Relaxed crystal structures

NaCaCo2F7 (Imma), relaxed in r2SCAN+U:
{"group": "Imma", "cell": {"a": 7.436, "b": 7.257, "c": 10.311}, "sites": [["Co", "4a", 0, 0, 0], ["Co", "4c", 0.25, 0.25, 0.25], ["Na", "4b", 0, 0, 0.5], ["Ca", "4d", 0.25, 0.25, 0.75], ["F", "4e", 0, 0.25, 0.6297], ["F", "4e", 0, 0.25, 0.3257], ["F", "4e", 0, 0.25, 0.908], ["F", "16j", 0.2053, 0.4679, 0.1278]]}

Li2Co3F8 (P4332), relaxed in r2SCAN+U:
{"group": "P4_332", "cell": {"a": 8.445}, "sites": [["Li", "8c", -0.0137, -0.0137, -0.0137], ["Co", "12d", 0.125, 0.3526, 0.8974], ["F", "8c", 0.3968, 0.3968, 0.3968], ["F", "24e", 0.1314, 0.1371, 0.3877]]}

Li2BeCo2F8 (I212121), relaxed in r2SCAN+U:
{"group": "I2_12_12_1", "cell": {"a": 8.37, "b": 8.652, "c": 8.164}, "sites": [["Be", "4a", 0.4857, 0, 0.25], ["Li", "4b", 0.25, 0.4885, 0], ["Li", "4c", 0, 0.25, 0.5015], ["Co", "8d", 0.118, 0.1193, 0.1209], ["F", "8d", 0.3697, 0.1016, 0.1369], ["F", "8d", 0.1205, 0.3504, 0.1086], ["F", "8d", 0.1103, 0.1131, 0.3666], ["F", "8d", 0.5912, 0.0953, 0.3667]]}
